Relaxed structures: BeZn3TeS3

The S and Te atoms of BeZn3TeS3 were arranged in different patterns on the sites that they share. All patterns used one cell of 16 atoms with 8 of these sites, and the atoms and the lattice relaxed.

BeZn3TeS3 (R3m), relaxed in r2SCAN (VASP):
{"group": "R3m", "cell": {"a": 7.685, "c": 9.497}, "sites": [["Be", "3a", 0, 0, 0.9832], ["S", "9b", 0.1765, 0.3529, 0.5866], ["Te", "3a", 0, 0, 0.2371], ["Zn", "9b", 0.1762, 0.3525, 0.34]]}

BeZn3TeS3 (R3m), relaxed in LDA+U (VASP):
{"group": "R3m", "cell": {"a": 7.49, "c": 9.235}, "sites": [["Be", "3a", 0, 0, 0.9838], ["S", "9b", 0.1747, 0.3495, 0.586], ["Te", "3a", 0, 0, 0.2394], ["Zn", "9b", 0.1776, 0.3551, 0.3396]]}

BeZn3TeS3 (R3m), relaxed in rSCAN (GPAW):
{"group": "R3m", "cell": {"a": 7.669, "c": 9.474}, "sites": [["Be", "3a", 0, 0, 0.9834], ["S", "9b", 0.1762, 0.3524, 0.5865], ["Te", "3a", 0, 0, 0.2373], ["Zn", "9b", 0.1762, 0.3524, 0.3399]]}

BeZn3TeS3 (R3m), Cm order with 50% unlike pairs, relaxed in r2SCAN (VASP):
{"group": "R3m", "cell": {"a": 7.685, "c": 9.497}, "sites": [["Be", "3a", 0, 0, 0.0169], ["S", "9b", 0.0196, 0.5098, 0.7467], ["Te", "3a", 0, 0, 0.7629], ["Zn", "9b", 0.0191, 0.5096, 0.9933]]}

BeZn3TeS3 (R3m), Cm order with 50% unlike pairs, relaxed in PBEsol (GPAW):
{"group": "R3m", "cell": {"a": 7.63, "c": 9.436}, "sites": [["Be", "3a", 0, 0, 0.017], ["S", "9b", 0.0193, 0.5096, 0.7466], ["Te", "3a", 0, 0, 0.7635], ["Zn", "9b", 0.0192, 0.5096, 0.9933]]}

BeZn3TeS3 (R3m), Cm order with 50% unlike pairs, relaxed in LDA+U (VASP):
{"group": "R3m", "cell": {"a": 7.49, "c": 9.235}, "sites": [["Be", "3a", 0, 0, 0.9838], ["S", "9b", 0.1747, 0.3495, 0.586], ["Te", "3a", 0, 0, 0.2394], ["Zn", "9b", 0.1776, 0.3551, 0.3397]]}

BeZn3TeS3 (Ima2), relaxed in PBEsol (GPAW):
{"group": "Ima2", "cell": {"a": 7.648, "b": 7.69, "c": 10.805}, "sites": [["Be", "4b", 0.25, 0.2336, 0.7588], ["S", "4b", 0.25, 0.0153, 0.6334], ["S", "8c", 0.0143, 0.2473, 0.3683], ["Te", "4b", 0.25, 0.0108, 0.1317], ["Zn", "4a", 0, 0, 0.5023], ["Zn", "4a", 0, 0, 0.9805], ["Zn", "4b", 0.25, 0.7321, 0.2568]]}

BeZn3TeS3 (Ima2), relaxed in LDA+U (VASP):
{"group": "Ima2", "cell": {"a": 7.505, "b": 7.538, "c": 10.597}, "sites": [["Be", "4b", 0.25, 0.234, 0.2584], ["S", "4b", 0.25, 0.0128, 0.1322], ["S", "8c", 0.0121, 0.247, 0.8694], ["Te", "4b", 0.25, 0.008, 0.6306], ["Zn", "4a", 0, 0, 0.0026], ["Zn", "4a", 0, 0, 0.4789], ["Zn", "4b", 0.25, 0.7306, 0.7585]]}

BeZn3TeS3 (Imm2), Cm order with 42% unlike pairs, relaxed in PBEsol (GPAW):
{"group": "Imm2", "cell": {"a": 7.646, "b": 7.682, "c": 10.822}, "sites": [["Be", "2a", 0, 0, 0.5178], ["Be", "2a", 0, 0, 0.9988], ["S", "4c", 0.234, 0, 0.1197], ["S", "4c", 0.2365, 0, 0.6178], ["S", "4d", 0, 0.2363, 0.8825], ["Te", "4d", 0, 0.2391, 0.3803], ["Zn", "2b", 0, 0.5, 0.5187], ["Zn", "2b", 0, 0.5, 0.9974], ["Zn", "8e", 0.2331, 0.2484, 0.7416]]}

BeZn3TeS3 (Imm2), Cm order with 42% unlike pairs, relaxed in LDA+U (VASP):
{"group": "Imm2", "cell": {"a": 7.507, "b": 7.53, "c": 10.607}, "sites": [["Be", "2a", 0, 0, 0.5173], ["Be", "2a", 0, 0, 0.9984], ["S", "4c", 0.2361, 0, 0.1212], ["S", "4c", 0.2387, 0, 0.6188], ["S", "4d", 0, 0.239, 0.8812], ["Te", "4d", 0, 0.2418, 0.3791], ["Zn", "2b", 0, 0.5, 0.5213], ["Zn", "2b", 0, 0.5, 0.9981], ["Zn", "8e", 0.2316, 0.2483, 0.7411]]}

BeZn3TeS3 (Imm2), Cm order with 42% unlike pairs, relaxed in rSCAN (GPAW):
{"group": "Imm2", "cell": {"a": 7.684, "b": 7.719, "c": 10.873}, "sites": [["Be", "2a", 0, 0, 0.0011], ["Be", "2a", 0, 0, 0.4824], ["S", "4c", 0.2351, 0, 0.8802], ["S", "4c", 0.2361, 0, 0.3819], ["S", "4d", 0, 0.2367, 0.1177], ["Te", "4d", 0, 0.2394, 0.6199], ["Zn", "2b", 0, 0.5, 0.0023], ["Zn", "2b", 0, 0.5, 0.4819], ["Zn", "8e", 0.2333, 0.2484, 0.2582]]}
